Relaxed structures: amorphous Si95Ca5 oxynitride with 66% N

A learned potential made each cell by melting and quenching, and DFT then relaxed it at 0 K.

A cell of the glass, with its volume free (Ca2N40O20Si39), relaxed in r2SCAN+rVV10:
101
Lattice="10.5628 0 0 0 10.5628 0 0 0 10.5628" pbc="T T T"
N 7.482 5.273 0.134
Si 7.342 3.44 0.328
Si 2.356 10.101 0.274
Si 1.241 6.137 0.448
N 3.661 8.922 0.571
N 10.159 6.967 0.802
Si 10.276 3.623 0.874
N 2.919 0.961 0.963
O 1.019 9.363 0.982
N 6.614 9.64 1.114
Si 8.755 5.932 1.301
Si 5.938 6.177 1.266
O 5.221 4.725 1.52
N 6.451 2.434 1.57
O 0.869 2.712 1.628
Si 5.008 9.172 1.617
Si 10.502 8.386 1.74
N 2.193 6.19 1.799
N 9.474 4.592 1.979
Si 6.534 0.658 2.105
N 7.366 6.579 2.196
O 9.174 9.139 2.302
N 5.053 7.505 2.366
Si 3.528 1.027 2.538
N 4.94 0.038 2.603
Si 5.462 3.468 2.583
Si 3.374 6.85 2.742
Si 1.076 2.058 3.119
N 4.085 2.613 3.093
N 7.755 0.612 3.237
O 0.39 7.731 3.197
O 10.135 1.777 3.475
Ca 0.479 5.241 3.52
Si 6.472 7.265 3.472
O 3.894 5.609 3.609
N 2.196 0.828 3.671
Si 8.392 9.616 3.663
O 2.896 8.041 3.764
O 5.995 4.19 3.958
O 1.669 3.325 4.069
N 7.287 8.494 4.258
Si 8.894 1.297 4.355
Si 1.415 8.044 4.425
Si 3.246 3.045 4.547
Si 4.956 5.221 4.769
N 5.935 6.604 5.031
N 9.176 10.291 5.023
N 1.103 9.431 5.216
O 1.186 6.658 5.297
Si 2.156 0.337 5.477
N 8.759 2.326 5.623
N 3.755 4.331 5.614
N 9.803 4.949 5.565
Si 6.85 7.87 5.81
N 3.24 1.928 5.911
N 6.163 1.295 5.958
Si 10.399 10.025 6.17
Si 0.316 5.821 6.429
O 3.284 9.988 6.355
Si 9.048 3.786 6.473
N 0.889 0.788 6.652
Si 7.495 1.888 6.711
O 8.129 7.33 6.65
O 6.11 8.989 6.693
Si 4.796 1.641 6.75
Si 3.126 3.572 7.084
N 7.436 3.608 7.152
O 1.947 8.059 7.392
N 1.727 5.154 7.508
N 9.677 9.362 7.656
N 4.676 3.169 7.752
Si 2.866 9.317 7.794
N 10.387 6.693 7.88
Si 9.039 7.773 7.939
O 4.714 0.565 8.036
N 9.966 3.595 7.985
Si 5.448 9.621 8.012
Si 6.152 3.944 8.121
N 8.24 1.263 8.181
O 6.126 5.576 8.225
Si 1.325 1.149 8.288
N 2.087 2.759 8.345
Si 1.521 6.796 8.27
N 4.227 8.524 8.471
Si 0.92 4.041 8.649
Si 9.316 0.033 8.778
Si 9.294 2.383 8.969
N 2.222 10.371 9.031
O 6.518 9.912 9.142
N 10.513 1.181 9.248
N 7.869 7.673 9.306
Si 6.776 6.362 9.481
O 6.297 3.222 9.632
N 2.284 6.89 9.769
Ca 4.147 2.043 9.86
Si 3.882 7.701 9.941
Si 7.447 9.177 10.228
O 8.87 9.93 10.195
N 0.719 4.585 10.289
N 5.382 6.889 10.364
N 8.924 2.885 10.562

A cell of the glass, with its volume free (Ca2N38O21Si38), relaxed in r2SCAN+rVV10:
99
Lattice="10.429 0 0 0 10.429 0 0 0 10.429" pbc="T T T"
Si 2.869 8.286 -0.001
Si 10.219 1.571 0.114
N 4.646 4.943 0.083
Si 7.564 2.741 0.6
N 2.384 6.807 0.716
N 7.694 6.249 0.756
Si 5.829 0.3 0.906
Si 0.733 6.27 0.879
N 9.228 2.691 1.008
N 0.665 4.666 1.025
Si 6.12 5.362 0.965
O 2.439 9.505 1.037
O 1.023 1.159 1.134
N 6.179 9.067 1.148
Si 2.684 0.805 1.171
Si 3.612 5.73 1.283
N 7.021 1.323 1.463
N 6.701 3.903 1.576
N 4.378 0.518 1.769
Ca 10.411 9.617 1.879
Si 10.029 3.874 1.961
N 5.065 6.276 2.03
Si 8.693 6.468 2.216
N 10.38 7.1 2.291
O 2.724 1.939 2.441
O 2.902 5.017 2.589
Si 6.48 8.703 2.763
N 8.884 4.875 2.89
Si 7.335 1.223 3.114
Si 7.331 4.16 3.123
N 7.949 7.836 3.131
O 0.234 3.016 3.231
O 8.911 0.782 3.325
Si 4.618 0.247 3.386
Si 1.634 2.296 3.549
N 6.317 10.305 3.648
Si 5.294 6.31 3.706
O 1.652 8.634 3.711
O 6.664 5.46 3.828
Si 0.707 7.266 3.899
O 5.446 7.954 3.894
N 7.03 2.706 4.009
Si 2.762 4.964 4.195
N 1.012 0.861 4.321
N 2.503 3.305 4.601
N 3.672 10.316 4.649
Si 9.767 1.112 4.708
N 1.373 5.892 4.737
Si 2.042 9.928 4.728
Si 8.344 7.614 4.788
N 4.287 5.565 4.88
N 9.983 7.816 5.06
Si 7.316 2.898 5.74
N 9.246 10.225 5.741
N 8.977 2.252 5.792
N 7.342 7.168 5.971
Ca 5.577 9.275 6.034
Si 2.593 3.123 6.259
N 6.781 4.458 6.331
Si 5.049 4.837 6.321
O 9.383 5.312 6.258
Si 0.584 5.481 6.303
Si 10.271 9.008 6.34
N 1.534 9.42 6.292
O 4.177 3.474 6.469
Si 8.342 0.889 6.686
N 6.692 1.586 6.731
Si 7.892 5.768 6.805
N 1.291 4.066 6.912
O 3.709 7.952 7.008
O 2.306 1.987 7.426
O 0.947 6.624 7.411
Si 2.674 9.148 7.537
O 3.777 10.371 7.784
N 4.671 5.538 7.888
N 9.857 8.699 7.938
O 5.979 8.204 8.041
N 8.11 0.337 8.216
Si 4.638 7.25 8.211
Si 1.467 3.138 8.371
O 8.013 5.968 8.43
Si 6.879 1.488 8.566
Si 0.544 7.623 8.631
O 4.673 2.619 8.747
Si 4.144 1.075 8.928
Si 4.196 4.221 9.046
N 1.964 8.538 8.97
Si 8.925 9.616 9.119
O 0.34 2.389 9.201
O 2.582 3.998 9.202
N 7.249 2.813 9.424
N 5.679 0.298 9.55
Si 8.424 6.864 9.747
N 7.813 8.445 9.663
Si 6.085 8.752 9.74
N 4.461 7.966 9.806
O 3.011 1.185 10.039
N 10.19 6.955 9.985
N 9.653 0.009 10.345

A cell of the glass, with its volume free (Ca2N40O20Si39), relaxed in r2SCAN+rVV10:
101
Lattice="10.4806 0 0 0 10.4806 0 0 0 10.4806" pbc="T T T"
N 10.051 6.358 0.01
Si 0.077 10.285 0.022
Si 2.504 4.219 0.08
Ca 6.803 3.001 0.178
O 3.049 9.141 0.262
O 2.366 2.492 0.539
N 7.659 7.579 0.635
Si 6.549 6.283 0.955
O 0.2 4.055 1.092
O 7.651 10.155 1.288
Si 9.031 6.643 1.353
Si 3.619 6.73 1.386
N 2.914 5.104 1.456
N 0.546 9.64 1.463
Si 4.493 0.649 1.607
Si 2.135 9.309 1.591
N 7.823 5.395 1.695
O 8.344 2.894 1.81
O 5.039 2.18 2.046
N 2.88 0.372 2.145
Si 1.986 1.808 2.077
Si 9.901 3.185 2.219
N 5.207 6.612 2.152
O 2.632 7.804 2.213
N 0.416 1.951 2.735
N 5.334 10.093 2.728
Si 7.067 9.811 2.753
Si 7.863 4.239 2.962
N 9.726 6.989 3.013
Si 2.963 4.555 3.068
N 2.615 2.896 3.273
O 7.309 8.282 3.269
Si 5.159 2.785 3.64
N 9.446 4.221 3.564
N 4.602 4.428 3.677
Si 5.45 5.928 3.746
N 6.858 3.1 3.835
Si 8.269 7.18 3.949
N 7.762 0.241 4.02
N 2.084 5.723 3.956
O 7.131 5.813 4.002
Si 0.767 7.014 4.067
Si 1.257 2.346 4.257
Si 4.664 10.305 4.378
O 1.034 8.619 4.453
Si 7.77 1.873 4.607
O 1.496 0.868 4.772
N 4.74 1.526 4.814
O 3.318 9.572 4.911
O 9.265 2.201 5.099
Si 9.663 3.788 5.222
Si 1.748 9.844 5.258
N 0.877 3.546 5.378
N 4.917 6.457 5.356
N 5.772 9.325 5.385
Si 1.668 5.071 5.52
N 8.608 7.489 5.551
Si 7.236 10.267 5.592
N 0.574 6.359 5.69
N 7.049 1.438 6.109
Si 5.545 7.826 6.12
Si 5.446 1.986 6.445
N 8.935 4.737 6.363
Si 9.563 6.28 6.434
Si 4.539 5.044 6.522
N 5.443 3.653 6.696
N 2.844 4.725 6.7
O 1.377 10.111 6.833
N 8.085 9.825 7
Si 8.191 8.148 7.079
O 6.625 7.591 7.285
N 5.417 0.79 7.742
O 10.27 1.676 7.843
O 4.863 5.992 7.838
Si 1.216 0.873 7.894
N 9.248 7.127 7.935
Si 7.122 0.407 8.032
Ca 7.368 4.901 8.008
N 2.537 2.054 8.122
Si 2.53 3.804 8.153
O 4.001 9.031 8.472
O 7.79 1.683 8.801
N 1.399 7.819 8.877
Si 5.003 10.22 9.037
Si 9.339 2.176 9.112
N 1.318 4.399 9.314
Si 10.297 7.648 9.277
N 6.644 9.761 9.342
N 9.012 3.795 9.418
N 3.757 4.096 9.379
Si 4.641 5.578 9.409
Si 2.888 8.174 9.428
N 1.456 0.306 9.495
Si 2.791 1.342 9.731
N 9.436 9.153 9.767
Si 10.275 4.691 10.078
N 6.101 5.279 10.152
N 3.809 6.868 10.164
N 4.375 0.804 10.307
O 9.774 1.298 10.436
Si 7.826 9.139 10.446

A cell of the glass, with its volume free (Ca2N40O20Si39), relaxed in r2SCAN+rVV10:
101
Lattice="10.6665 0 0 0 10.6665 0 0 0 10.6665" pbc="T T T"
N 4.22 1.357 0.228
Si 7.722 7.068 0.333
Si 2.81 4.974 0.51
N 6.856 10.365 0.665
O 1.19 4.75 0.943
N 6.795 5.861 0.898
Si 9.745 1.054 1.126
N 4.366 4.209 1.134
O 2.974 6.519 1.05
N 0.848 8.244 1.211
O 0.62 1.344 1.281
Si 4.022 2.531 1.42
N 8.432 8.16 1.436
N 8.749 2.422 1.458
O 2.466 2.771 1.512
Si 5.899 4.781 1.555
Si 7.814 9.748 1.922
Si 10.012 8.635 2.002
N 9.483 10.305 1.977
Si 2.109 7.385 2.157
O 9.457 4.892 2.289
Si 0.437 4.821 2.357
Si 1.471 1.966 2.503
Si 8.478 3.602 2.629
N 6.772 3.819 2.676
N 4.682 1.925 2.853
N 3.093 8.437 2.926
N 1.104 6.203 3.194
N 0.755 3.353 3.278
N 2.121 0.806 3.469
N 7.531 10.16 3.588
Si 5.789 2.884 3.71
N 9.962 8.521 3.786
Si 3.672 1.028 4
Si 4.368 8.537 4.014
O 8.933 3.073 4.141
N 5.886 7.864 4.196
O 4.852 4.082 4.344
N 4.609 10.276 4.319
Si 9.041 9.902 4.421
Ca 1.548 9.504 4.529
Si 6.25 0.02 4.614
Si 10.492 3.244 4.683
N 6.496 1.762 4.762
O 10.042 0.445 4.948
Si 1.069 5.874 4.892
O 10.3 4.884 5.161
N 2.586 5.109 5.326
Si 9.528 7.638 5.28
O 3.456 7.851 5.312
Si 3.694 3.756 5.43
N 8.187 6.473 5.364
N 3.585 2.025 5.472
Si 6.46 7.151 5.56
Si 3.657 6.397 5.929
N 0.474 7.15 5.941
N 8.861 9.046 5.958
N 0.334 2.616 6.126
Si 8.62 5.027 6.119
O 6.656 10.333 6.14
N 5.268 5.983 6.175
Si 7.095 2.191 6.305
N 7.253 3.929 6.336
Si 10.094 1.258 6.438
O 8.512 1.559 6.777
N 1.797 9.415 6.888
Si 7.552 9.315 7.027
Si 4.273 1.988 7.079
N 4.336 3.756 7.094
Si 5.843 4.677 7.133
N 6.588 7.925 7.174
O 2.678 6.623 7.274
Si 1.434 7.862 7.3
O 5.88 1.762 7.361
O 9.266 5.205 7.608
N 0.051 0.542 7.876
Si 1.733 10.627 8.024
N 3.106 1.188 8.127
Ca 1.595 3.389 8.12
N 6.615 5.45 8.485
N 7.995 9.978 8.546
Si 6.016 7.1 8.601
O 4.412 7.117 8.948
Si 8.284 5.204 8.957
Si 2.909 6.49 8.972
Si 9.542 10.577 9.016
N 1.517 7.555 9.057
N 5.299 10.435 9.363
N 2.736 4.925 9.497
Si 3.669 0.328 9.606
O 8.61 3.748 9.581
Si 6.744 9.576 9.727
N 2.175 10.126 9.689
O 10.31 9.353 9.782
N 6.708 7.933 9.906
O 8.821 6.361 9.953
N 9.258 1.124 10.145
Si 1.117 8.791 10.209
O 6.655 2.244 10.332
Si 8.266 2.461 10.467
Si 5.818 0.88 10.637

A cell of the glass, with its volume free (Ca2N40O20Si39), relaxed in r2SCAN+rVV10:
101
Lattice="10.7327 0 0 0 10.7327 0 0 0 10.7327" pbc="T T T"
N 2.532 5.735 0.02
N 6.437 2.275 0.053
N 1.213 1.709 0.195
N 8.603 4.069 0.165
Si 8.163 2.423 0.341
N 6.405 10.252 0.281
Si 5.162 3.281 0.417
Si 4.871 9.367 0.528
Si 7.457 5.274 0.881
N 10.521 6.316 0.865
O 5.979 4.583 1.088
N 4.194 7.777 1.118
N 2.651 8.202 1.142
Ca 10.356 0.087 1.241
N 3.936 2.35 1.165
Si 2.177 2.388 1.325
O 8.343 8.907 1.282
Si 3.173 6.411 1.496
N 8.75 1.685 1.722
O 1.507 3.824 1.729
N 4.033 10.28 1.889
N 7.656 6.344 2.288
Si 4.049 1.18 2.413
Si 10.718 6.35 2.46
Si 8.424 7.892 2.502
Si 2.733 9.322 2.525
N 3.771 5.053 2.666
N 2.417 1.581 2.936
N 1.7 6.292 2.919
N 1.169 9.81 2.903
Si 2.159 4.565 2.993
N 10.007 7.779 3.056
Si 8.563 2.165 3.272
O 7.598 3.493 3.519
O 10.178 5.147 3.469
O 5.117 1.565 3.564
O 3.228 8.361 3.792
Si 7.016 6.635 3.907
Si 0.209 8.894 3.869
O 10.029 2.543 3.98
O 5.427 6.571 3.99
N 7.542 8.268 3.964
Si 4.475 5.303 4.216
O 8.092 0.991 4.321
N 1.605 3.724 4.397
Si 10.646 3.952 4.427
Si 2.332 7.143 4.37
Si 2.012 2.007 4.522
N 5.329 3.968 4.917
Si 4.957 2.273 5.04
Si 7.087 4.05 4.985
N 9.864 9.648 5.08
O 3.234 6.023 5.153
N 0.977 7.772 5.191
N 7.533 5.678 5.254
Si 8.121 8.987 5.406
N 3.385 1.959 5.584
N 1.223 0.866 5.754
Si 7.772 1.292 5.906
O 10.368 4.29 6.013
N 6.016 1.496 6.082
N 7.945 3.067 6.093
Si 10.454 8.334 6.224
Si 10.529 0.049 6.319
N 7.136 10.016 6.274
N 8.912 7.681 6.367
Si 2.696 0.877 6.681
Si 7.91 6.37 6.809
Si 5.789 0.052 6.895
N 9.213 0.911 6.924
O 4.032 10.374 6.921
Si 9.131 3.801 7.016
Ca 1.151 5.658 7.206
N 0.209 9.434 7.416
O 6.651 6.985 7.643
N 8.589 5.181 7.807
O 2.796 5 8.14
O 9.79 3.03 8.282
N 2.535 0.887 8.385
N 5.602 0.416 8.59
Si 9.613 1.405 8.555
Si 3.956 10.667 8.7
Si 10.577 8.975 9.105
Si 6.346 6.778 9.236
O 10.639 5.338 9.265
O 4.85 6.239 9.346
N 1.101 7.649 9.393
Si 1.121 0.906 9.495
Si 8.975 5.12 9.54
Si 3.607 5.188 9.475
N 8.967 9.044 9.479
N 8.356 1.26 9.71
Si 6.63 0.83 9.937
O 4.364 3.811 9.852
N 3.709 9.493 9.87
N 7.66 6.13 10.105
O 6.295 8.179 10.067
N 0.912 9.995 10.058
Si 2.143 8.799 10.235
Si 0.849 6.194 10.364
Si 7.665 9.063 10.51

A cell of the glass, with its volume free (Ca2N38O21Si38), relaxed in r2SCAN+rVV10:
99
Lattice="10.5684 0 0 0 10.5684 0 0 0 10.5684" pbc="T T T"
Si 8.092 3.9 0.101
Si 2.171 4.951 0.216
Si 6.691 1.289 0.299
O 5.681 6.132 0.307
Si 7.23 6.582 0.318
Si 2.9 8.821 0.707
Si 5.678 9.109 0.694
N 0.319 1.23 0.935
N 7.139 8.208 0.907
N 1.299 3.704 0.974
O 7.935 5.258 1.017
N 2.801 10.479 0.984
N 7.214 2.793 1.067
N 3.315 5.614 1.13
N 9.565 7.31 1.142
N 5.674 0.202 1.239
Si 9.322 0.571 1.22
Si 4.097 1.049 1.202
Si 0.647 6.85 1.444
N 4.375 8.207 1.382
Si 4.624 6.485 1.588
N 1.484 8.331 1.562
Si 1.714 0.853 1.975
Si 8.423 8.309 1.989
N 9.515 9.634 2.26
N 3.118 1.718 2.502
Si 8.092 2.888 2.577
Si 0.697 4.07 2.589
N 8.615 1.265 2.693
N 0.77 5.801 2.743
N 9.597 3.749 2.796
Si 0.612 9.111 2.801
N 5.575 6.134 3.06
N 0.834 0.188 3.38
O 4.556 3.661 3.428
O 7.644 8.136 3.411
Si 9.538 0.253 3.656
Si 3.246 2.779 3.814
N 7.348 3.804 3.836
N 1.603 3.383 3.968
Si 5.776 4.588 3.985
Si 6.228 7.451 3.979
Si 0.244 6.587 4.213
N 0.452 8.236 4.165
O 5.032 8.544 4.248
Si 8.951 4.378 4.29
N 9.195 6.055 4.556
O 9.014 10.563 5.142
O 3.511 2.172 5.315
O 1.207 6.013 5.341
O 9.873 3.594 5.418
Si 0.892 3.251 5.575
O 5.641 4.793 5.559
N 6.679 7.035 5.561
Ca 1.514 9.854 5.561
O 3.878 10.425 5.583
Si 5.036 9.223 5.743
O 6.511 9.999 5.783
Si 8.351 6.754 5.897
O 3.693 6.029 6.138
Si 8.029 9.683 6.22
O 0.892 1.7 6.265
N 9.052 8.245 6.393
Si 2.2 5.701 6.536
Si 5.316 6.207 6.502
Si 3.843 1.213 6.622
N 1.771 4.067 6.825
O 8.447 5.578 7.044
N 4.645 8.227 7.041
O 0.329 10.227 7.543
O 1.76 6.704 7.736
Si 0.121 1.384 7.758
N 3.934 2.553 7.809
Si 9.692 9.058 7.819
N 8.211 9.922 7.919
N 5.812 5.793 8.032
N 4.031 0.155 8.068
N 9.167 1.84 8.073
Si 2.389 3.243 8.196
Si 7.408 5.531 8.292
Si 4.245 9.011 8.488
Si 8.06 0.843 8.771
N 1.176 2.235 8.927
Si 4.707 1.476 8.994
N 10.466 8.137 9.012
N 6.434 1.389 9.132
Si 1.514 7.486 9.096
O 7.379 4.151 9.234
O 2.687 4.441 9.303
N 8.166 6.619 9.436
N 2.853 8.418 9.537
O 5.409 9.098 9.645
Ca 4.98 4.35 9.66
Si 9.694 7.011 10.01
N 0.918 6.275 10.347
O 9.596 3.427 10.371
N 8.252 0.49 10.528
N 4.365 2.121 10.516
Si 0.446 2.622 10.477
